Relaxed structures: I4/mmm NbGa3(101) on Pm-3m Ca3SnO(100)

5 cells of NbGa3(101) on 4 of Ca3SnO(100), with [10-1] along [001]; the film is strained by +1.8% and +1.5% in the plane and −1.0% along its normal. The learned potential PET-MAD placed the film on the substrate, for up to three pairs of terminations. DFT then relaxed up to 6 Å on each side of the interface, with the rest of the substrate held and the rest of the film rigid, and the same atoms of each slab alone.

The interface (60 Ca, 60 Ga, 20 Nb, 20 O and 20 Sn atoms), relaxed in r2SCAN+rVV10:
180
Lattice="0 -9.6175 0 9.6175 -4.8088 0 0 0 51.2" pbc="T T F"
O 7.27 -12.019 6.649
O 7.27 -7.21 6.649
Ca 9.378 -12.022 6.698
Ca 6.749 -9.621 6.663
Ca 9.378 -7.213 6.698
Ca 6.749 -4.813 6.663
Sn 9.608 -9.616 8.777
Sn 9.608 -4.808 8.777
Ca 6.931 -12.023 8.934
Ca 2.665 -7.214 8.88
Ca 6.931 -7.214 8.934
Ca 2.665 -2.405 8.88
Sn 4.792 -9.618 9.112
Sn 4.792 -4.809 9.112
Ca 9.612 -12.02 11.213
Ca 9.612 -7.211 11.213
Ca 2.388 -9.616 11.3
Ca 7.228 -9.617 11.34
O 2.385 -7.214 11.288
Ca 2.388 -4.808 11.3
Ca 7.228 -4.808 11.34
O 2.385 -2.405 11.288
O 7.23 -12.023 11.365
Ca 4.807 -7.212 11.428
O 7.23 -7.214 11.365
Ca 4.807 -2.403 11.428
Ca 7.213 -12.022 13.726
Sn 4.809 -9.617 13.726
Ca 2.404 -7.213 13.726
Ca 7.213 -7.213 13.726
Sn 0 -4.809 13.726
Sn 4.809 -4.809 13.726
Ca 2.404 -2.404 13.726
Sn 0 0 13.726
O 7.213 -12.022 16.13
Ca 2.404 -9.617 16.13
Ca 7.213 -9.617 16.13
Ca 0 -7.213 16.13
O 2.404 -7.213 16.13
Ca 4.809 -7.213 16.13
O 7.213 -7.213 16.13
Ca 2.404 -4.809 16.13
Ca 7.213 -4.809 16.13
Ca 0 -2.404 16.13
O 2.404 -2.404 16.13
Ca 4.809 -2.404 16.13
Ca 7.213 -12.022 18.534
Sn 4.809 -9.617 18.534
Ca 2.404 -7.213 18.534
Ca 7.213 -7.213 18.534
Sn 0 -4.809 18.534
Sn 4.809 -4.809 18.534
Ca 2.404 -2.404 18.534
Sn 0 0 18.534
O 7.213 -12.022 20.939
Ca 2.404 -9.617 20.939
Ca 7.213 -9.617 20.939
Ca 0 -7.213 20.939
O 2.404 -7.213 20.939
Ca 4.809 -7.213 20.939
O 7.213 -7.213 20.939
Ca 2.404 -4.809 20.939
Ca 7.213 -4.809 20.939
Ca 0 -2.404 20.939
O 2.404 -2.404 20.939
Ca 4.809 -2.404 20.939
Ca 7.213 -12.022 23.343
Sn 4.809 -9.617 23.343
Ca 2.404 -7.213 23.343
Ca 7.213 -7.213 23.343
Sn 0 -4.809 23.343
Sn 4.809 -4.809 23.343
Ca 2.404 -2.404 23.343
Sn 0 0 23.343
O 7.222 -12.033 25.576
Ca 2.421 -9.597 25.629
O 2.357 -7.219 25.724
Ca 9.599 -7.239 25.714
Ca 2.405 -4.811 25.699
O 2.429 -2.392 25.703
Ca 4.904 -12.027 25.769
Ca 9.528 -12.016 25.81
Ca 4.841 -7.212 25.754
O 7.235 -7.213 25.813
Ca 7.211 -9.702 25.896
Ca 7.193 -4.746 25.878
Sn 4.735 -9.533 28.03
Ca 2.516 -2.265 27.983
Sn 0.079 -0.099 28.049
Ca 2.368 -7.192 28.081
Sn 4.691 -4.885 28.065
Ca 7.284 -7.279 28.216
Sn 0.081 -4.756 28.173
Ca 5.723 -12.07 29.79
Ca 9.599 -12.218 30.204
Ca 4.604 -7.295 30.25
Ga 9.58 -6.422 30.254
Ca 2.369 -4.11 30.433
O 2.307 -7.367 30.597
Ca 2.553 -9.78 30.739
O 3.606 -2.152 30.745
Ga 9.333 -9.529 31.63
Ga 6.317 -9.55 31.735
Ga 7.757 -4.812 31.69
Ga 4.667 -4.942 31.934
Nb 2.309 -6.877 32.629
Nb 4.216 -2.211 32.648
Nb 7.888 -11.645 32.779
Nb 0.228 -2.14 32.766
Nb 6.212 -6.885 32.89
Ga 0.362 -8.906 33.175
Ga 4.178 -8.909 33.298
Ga 2.226 -4.162 33.402
Ga 8.006 -8.846 33.654
Ga 6.157 -4.006 33.663
Ga 2.267 -1.134 34.133
Ga 0.342 -6.083 34.263
Ga 6.058 -10.776 34.36
Ga 4.174 -6.13 34.382
Ga 8.074 -5.916 34.367
Ga 8.137 -12.973 35.234
Ga 2.247 -8.212 35.158
Ga 0.395 -3.392 35.231
Ga 4.115 -3.401 35.221
Ga 6.037 -8.206 35.272
Nb 4.155 -10.269 36.119
Nb 8.047 -10.277 36.142
Nb 2.252 -5.443 36.11
Nb 0.373 -0.637 36.117
Nb 6.107 -5.473 36.156
Ga 6.107 -12.294 36.911
Ga 0.37 -7.474 36.939
Ga 8.042 -7.479 36.925
Ga 2.263 -2.649 36.931
Ga 4.151 -7.487 36.953
Ga 2.26 -9.499 37.819
Ga 6.107 -9.499 37.819
Ga 0.337 -4.69 37.819
Ga 4.184 -4.69 37.819
Ga 8.031 -4.69 37.819
Ga 4.184 -11.526 38.677
Ga 8.031 -11.526 38.677
Ga 2.26 -6.717 38.677
Ga 6.107 -6.717 38.677
Ga 0.337 -1.909 38.677
Nb 0.336 -8.738 39.539
Nb 4.183 -8.738 39.539
Nb 8.03 -8.738 39.539
Nb 2.259 -3.929 39.539
Nb 6.106 -3.929 39.539
Ga 6.106 -10.763 40.407
Ga 0.336 -5.954 40.407
Ga 4.183 -5.954 40.407
Ga 8.03 -5.954 40.407
Ga 2.259 -1.145 40.407
Ga 8.031 -12.758 41.274
Ga 2.26 -7.95 41.274
Ga 6.107 -7.95 41.274
Ga 0.337 -3.141 41.274
Ga 4.184 -3.141 41.274
Ga 4.18 -9.976 42.06
Ga 8.027 -9.976 42.06
Ga 2.257 -5.168 42.06
Ga 6.104 -5.168 42.06
Ga 0.333 -0.359 42.06
Nb 6.107 -12.03 42.985
Nb 0.336 -7.221 42.985
Nb 4.183 -7.221 42.985
Nb 8.03 -7.221 42.985
Nb 2.26 -2.412 42.985
Ga 2.26 -9.069 43.956
Ga 6.107 -9.069 43.956
Ga 0.337 -4.26 43.956
Ga 4.184 -4.26 43.956
Ga 8.031 -4.26 43.956
Ga 4.183 -10.734 44.566
Ga 8.03 -10.734 44.566
Ga 2.259 -5.926 44.566
Ga 6.106 -5.926 44.566
Ga 0.336 -1.117 44.566

The strained slab of I4/mmm NbGa3(101) alone (60 Ga and 20 Nb atoms), relaxed in r2SCAN+rVV10:
80
Lattice="0 -9.6175 0 9.6175 -4.8088 0 0 0 25.92" pbc="T T F"
Ga 2.311 -9.851 6.634
Ga 8.041 -5.051 6.639
Ga 6.159 -9.725 6.7
Ga 0.366 -4.882 6.712
Ga 4.179 -4.932 6.693
Nb 4.212 -11.601 7.59
Nb 8.058 -11.577 7.584
Nb 2.275 -6.768 7.587
Nb 6.117 -6.794 7.594
Nb 0.358 -1.994 7.588
Ga 0.361 -8.721 7.763
Ga 4.177 -8.736 7.933
Ga 6.156 -3.922 7.891
Ga 8.049 -8.74 8.075
Ga 2.29 -3.928 8.065
Ga 6.126 -10.805 9.197
Ga 2.277 -10.747 9.171
Ga 0.358 -6.015 9.207
Ga 4.209 -5.985 9.197
Ga 8.055 -5.941 9.174
Ga 8.064 -12.98 9.969
Ga 2.274 -8.17 9.975
Ga 6.119 -8.177 9.996
Ga 0.362 -3.366 10.007
Ga 4.22 -3.365 9.995
Nb 4.203 -10.243 10.966
Nb 8.051 -10.232 10.966
Nb 2.284 -5.425 10.966
Nb 6.133 -5.435 10.967
Nb 0.359 -0.634 10.968
Ga 6.139 -12.276 11.711
Ga 0.356 -7.471 11.711
Ga 4.196 -7.466 11.712
Ga 8.048 -7.46 11.712
Ga 2.288 -2.651 11.71
Ga 2.281 -9.466 12.637
Ga 6.128 -9.466 12.637
Ga 0.358 -4.658 12.637
Ga 4.205 -4.658 12.637
Ga 8.052 -4.658 12.637
Ga 4.205 -11.493 13.494
Ga 8.052 -11.493 13.494
Ga 2.281 -6.685 13.494
Ga 6.128 -6.685 13.494
Ga 0.357 -1.876 13.494
Nb 0.356 -8.705 14.357
Nb 4.203 -8.705 14.357
Nb 8.05 -8.705 14.357
Nb 2.28 -3.897 14.357
Nb 6.127 -3.897 14.357
Ga 2.28 -10.73 15.224
Ga 6.127 -10.73 15.224
Ga 0.356 -5.921 15.224
Ga 4.203 -5.921 15.224
Ga 8.05 -5.921 15.224
Ga 8.051 -12.726 16.092
Ga 2.281 -7.917 16.092
Ga 6.128 -7.917 16.092
Ga 0.357 -3.108 16.092
Ga 4.204 -3.108 16.092
Ga 4.201 -9.944 16.877
Ga 8.048 -9.944 16.877
Ga 2.277 -5.135 16.877
Ga 6.124 -5.135 16.877
Ga 0.354 -0.326 16.877
Nb 6.128 -11.997 17.803
Nb 0.357 -7.188 17.803
Nb 4.204 -7.188 17.803
Nb 8.051 -7.188 17.803
Nb 2.28 -2.38 17.803
Ga 2.281 -9.036 18.773
Ga 6.128 -9.036 18.773
Ga 0.357 -4.228 18.773
Ga 4.205 -4.228 18.773
Ga 8.052 -4.228 18.773
Ga 4.203 -10.702 19.383
Ga 8.05 -10.702 19.383
Ga 2.28 -5.893 19.383
Ga 6.127 -5.893 19.383
Ga 0.356 -1.084 19.383

The interface (60 Ca, 60 Ga, 20 Nb, 20 O and 20 Sn atoms), relaxed in r2SCAN+rVV10:
180
Lattice="0 -9.6175 0 9.6175 -4.8088 0 0 0 51.84" pbc="T T F"
O 7.27 -12.019 6.798
Ca 9.378 -12.022 6.847
Ca 6.749 -9.621 6.812
O 7.27 -7.21 6.798
Ca 9.378 -7.213 6.847
Ca 6.749 -4.813 6.812
Sn 9.608 -9.616 8.926
Sn 9.608 -4.808 8.926
Ca 2.665 -7.214 9.029
Ca 2.665 -2.405 9.029
Ca 6.931 -12.023 9.083
Ca 6.931 -7.214 9.083
Sn 4.792 -9.618 9.26
Sn 4.792 -4.809 9.26
Ca 9.612 -12.02 11.362
Ca 2.388 -9.616 11.449
O 2.385 -7.214 11.437
Ca 9.612 -7.211 11.362
Ca 2.388 -4.808 11.449
O 2.385 -2.405 11.437
O 7.23 -12.023 11.514
Ca 7.228 -9.617 11.489
O 7.23 -7.214 11.514
Ca 7.228 -4.808 11.489
Ca 4.807 -7.212 11.577
Ca 4.807 -2.403 11.577
Ca 7.213 -12.022 13.874
Sn 4.809 -9.617 13.874
Ca 2.404 -7.213 13.874
Ca 7.213 -7.213 13.874
Sn 0 -4.809 13.874
Sn 4.809 -4.809 13.874
Ca 2.404 -2.404 13.874
Sn 0 0 13.874
O 7.213 -12.022 16.279
Ca 2.404 -9.617 16.279
Ca 7.213 -9.617 16.279
Ca 0 -7.213 16.279
O 2.404 -7.213 16.279
Ca 4.809 -7.213 16.279
O 7.213 -7.213 16.279
Ca 2.404 -4.809 16.279
Ca 7.213 -4.809 16.279
Ca 0 -2.404 16.279
O 2.404 -2.404 16.279
Ca 4.809 -2.404 16.279
Ca 7.213 -12.022 18.683
Sn 4.809 -9.617 18.683
Ca 2.404 -7.213 18.683
Ca 7.213 -7.213 18.683
Sn 0 -4.809 18.683
Sn 4.809 -4.809 18.683
Ca 2.404 -2.404 18.683
Sn 0 0 18.683
O 7.213 -12.022 21.088
Ca 2.404 -9.617 21.088
Ca 7.213 -9.617 21.088
Ca 0 -7.213 21.088
O 2.404 -7.213 21.088
Ca 4.809 -7.213 21.088
O 7.213 -7.213 21.088
Ca 2.404 -4.809 21.088
Ca 7.213 -4.809 21.088
Ca 0 -2.404 21.088
O 2.404 -2.404 21.088
Ca 4.809 -2.404 21.088
Ca 7.213 -12.022 23.492
Sn 4.809 -9.617 23.492
Ca 2.404 -7.213 23.492
Ca 7.213 -7.213 23.492
Sn 0 -4.809 23.492
Sn 4.809 -4.809 23.492
Ca 2.404 -2.404 23.492
Sn 0 0 23.492
Ca 9.571 -11.991 25.819
Ca 2.46 -9.594 25.836
O 7.195 -7.199 25.832
Ca 9.551 -7.213 25.799
Ca 2.408 -4.806 25.846
O 7.201 -12.009 25.85
O 2.429 -7.189 25.865
Ca 7.169 -4.796 25.948
O 2.447 -2.402 25.861
Ca 4.873 -11.98 26.041
Ca 7.186 -9.602 25.969
Ca 4.858 -7.205 25.989
Sn 0.025 -4.767 28.027
Sn 9.556 -4.815 27.973
Ca 2.17 -2.346 28.198
Sn 4.793 -9.465 28.316
Ca 2.225 -7.26 28.303
Sn 4.905 -4.851 28.599
Ca 7.642 -11.977 28.717
Ca 7.459 -7.238 28.665
Ca 4.632 -11.717 30.36
Ca 1.944 -4.73 30.474
O 2.42 -2.357 30.462
Ca 1.494 -9.762 30.598
O 2.035 -7.17 30.554
Ga 6.55 -4.701 31.032
Ca 4.345 -7.354 31.133
Ga 8.486 -6.493 31.78
Ga 6.979 -11.631 32.017
Ga 1.006 -7.109 32.212
Ga 2.608 -2.385 32.399
Ga 6.606 -9.037 32.929
Ga 8.701 -13.682 32.981
Ga 4.536 -4.294 32.954
Ga 2.736 -8.973 33.264
Ga 0.823 -4.123 33.287
Nb 6.61 -6.073 33.827
Nb 4.638 -10.932 33.921
Nb 8.618 -10.932 33.961
Nb 0.757 -1.319 33.977
Nb 2.723 -6.093 34.062
Ga 4.737 -8.083 34.567
Ga 8.443 -8.115 34.604
Ga 6.569 -3.332 34.565
Ga 0.803 -8.161 34.886
Ga 2.81 -3.367 34.916
Ga 6.6 -10.139 35.571
Ga 4.726 -5.386 35.608
Ga 8.465 -5.359 35.607
Ga 2.744 -10.227 35.672
Ga 0.829 -5.421 35.738
Ga 8.452 -12.235 36.483
Ga 2.805 -7.474 36.508
Ga 6.595 -7.436 36.469
Ga 0.767 -2.64 36.489
Ga 4.74 -2.609 36.495
Nb 0.807 -9.5 37.384
Nb 4.684 -9.473 37.361
Nb 8.499 -9.466 37.368
Nb 2.778 -4.685 37.399
Nb 6.597 -4.654 37.362
Ga 6.598 -11.512 38.232
Ga 0.827 -6.703 38.232
Ga 4.674 -6.703 38.232
Ga 8.521 -6.703 38.232
Ga 2.751 -1.894 38.232
Ga 8.521 -13.533 39.083
Ga 2.75 -8.724 39.083
Ga 6.597 -8.724 39.083
Ga 0.827 -3.915 39.083
Ga 4.673 -3.916 39.083
Ga 4.673 -10.751 39.94
Ga 8.52 -10.751 39.94
Ga 2.75 -5.942 39.94
Ga 6.597 -5.942 39.94
Ga 0.826 -1.134 39.94
Nb 6.594 -12.788 40.749
Nb 0.824 -7.979 40.749
Nb 4.671 -7.979 40.749
Nb 8.518 -7.979 40.749
Nb 2.747 -3.17 40.749
Ga 2.751 -10.025 41.706
Ga 6.598 -10.025 41.706
Ga 0.828 -5.216 41.706
Ga 4.675 -5.216 41.706
Ga 8.522 -5.216 41.706
Ga 8.52 -12.145 42.479
Ga 2.749 -7.336 42.479
Ga 6.596 -7.336 42.479
Ga 0.826 -2.528 42.479
Ga 4.673 -2.528 42.479
Ga 0.826 -9.423 43.733
Ga 4.673 -9.423 43.733
Ga 8.52 -9.423 43.733
Ga 2.75 -4.614 43.733
Ga 6.597 -4.614 43.733
Nb 6.594 -11.38 44.131
Nb 0.823 -6.571 44.131
Nb 4.67 -6.571 44.131
Nb 8.517 -6.571 44.131
Nb 2.747 -1.762 44.131
Ga 8.52 -13.108 45.062
Ga 2.749 -8.299 45.062
Ga 6.596 -8.299 45.062
Ga 0.826 -3.49 45.062
Ga 4.673 -3.49 45.062

The strained slab of I4/mmm NbGa3(101) alone (60 Ga and 20 Nb atoms), relaxed in r2SCAN+rVV10:
80
Lattice="0 -9.6175 0 9.6175 -4.8088 0 0 0 25.92" pbc="T T F"
Ga 6.586 -12.267 6.553
Ga 0.816 -7.457 6.552
Ga 4.663 -7.459 6.55
Ga 8.509 -7.461 6.552
Ga 2.739 -2.647 6.551
Ga 8.505 -13.85 7.243
Ga 2.734 -9.04 7.244
Ga 6.581 -9.041 7.243
Ga 0.812 -4.231 7.245
Ga 4.657 -4.232 7.243
Nb 4.662 -10.86 8.199
Nb 8.509 -10.86 8.2
Nb 2.738 -6.051 8.2
Nb 6.585 -6.051 8.2
Nb 0.814 -1.242 8.2
Ga 6.583 -12.897 9.09
Ga 0.812 -8.088 9.089
Ga 4.66 -8.088 9.088
Ga 8.506 -8.088 9.089
Ga 2.737 -3.279 9.089
Ga 2.737 -10.128 9.9
Ga 6.584 -10.128 9.9
Ga 0.813 -5.32 9.901
Ga 4.66 -5.319 9.901
Ga 8.507 -5.319 9.901
Ga 8.506 -12.149 10.749
Ga 2.736 -7.34 10.748
Ga 6.583 -7.34 10.748
Ga 0.812 -2.531 10.748
Ga 4.659 -2.531 10.749
Nb 0.814 -9.367 11.621
Nb 4.661 -9.367 11.621
Nb 8.507 -9.367 11.621
Nb 2.737 -4.558 11.621
Nb 6.584 -4.558 11.621
Ga 6.583 -11.4 12.494
Ga 0.813 -6.591 12.494
Ga 4.66 -6.591 12.494
Ga 8.507 -6.591 12.494
Ga 2.736 -1.783 12.494
Ga 8.506 -13.421 13.345
Ga 2.735 -8.613 13.345
Ga 6.582 -8.613 13.345
Ga 0.812 -3.804 13.345
Ga 4.659 -3.804 13.345
Ga 4.659 -10.639 14.202
Ga 8.506 -10.639 14.202
Ga 2.735 -5.831 14.202
Ga 6.582 -5.831 14.202
Ga 0.812 -1.022 14.202
Nb 6.58 -12.676 15.011
Nb 0.809 -7.867 15.011
Nb 4.656 -7.867 15.011
Nb 8.503 -7.867 15.011
Nb 2.733 -3.059 15.011
Ga 2.737 -9.913 15.969
Ga 6.584 -9.913 15.969
Ga 0.813 -5.105 15.969
Ga 4.66 -5.105 15.969
Ga 8.507 -5.105 15.969
Ga 8.505 -12.034 16.742
Ga 2.735 -7.225 16.742
Ga 6.582 -7.225 16.742
Ga 0.811 -2.416 16.742
Ga 4.658 -2.416 16.742
Ga 0.812 -9.312 17.995
Ga 4.659 -9.312 17.995
Ga 8.506 -9.312 17.995
Ga 2.735 -4.503 17.995
Ga 6.582 -4.503 17.995
Nb 6.579 -11.268 18.393
Nb 0.809 -6.459 18.393
Nb 4.656 -6.459 18.393
Nb 8.503 -6.459 18.393
Nb 2.732 -1.651 18.393
Ga 8.505 -12.996 19.324
Ga 2.735 -8.187 19.324
Ga 6.582 -8.187 19.324
Ga 0.811 -3.379 19.324
Ga 4.658 -3.379 19.324
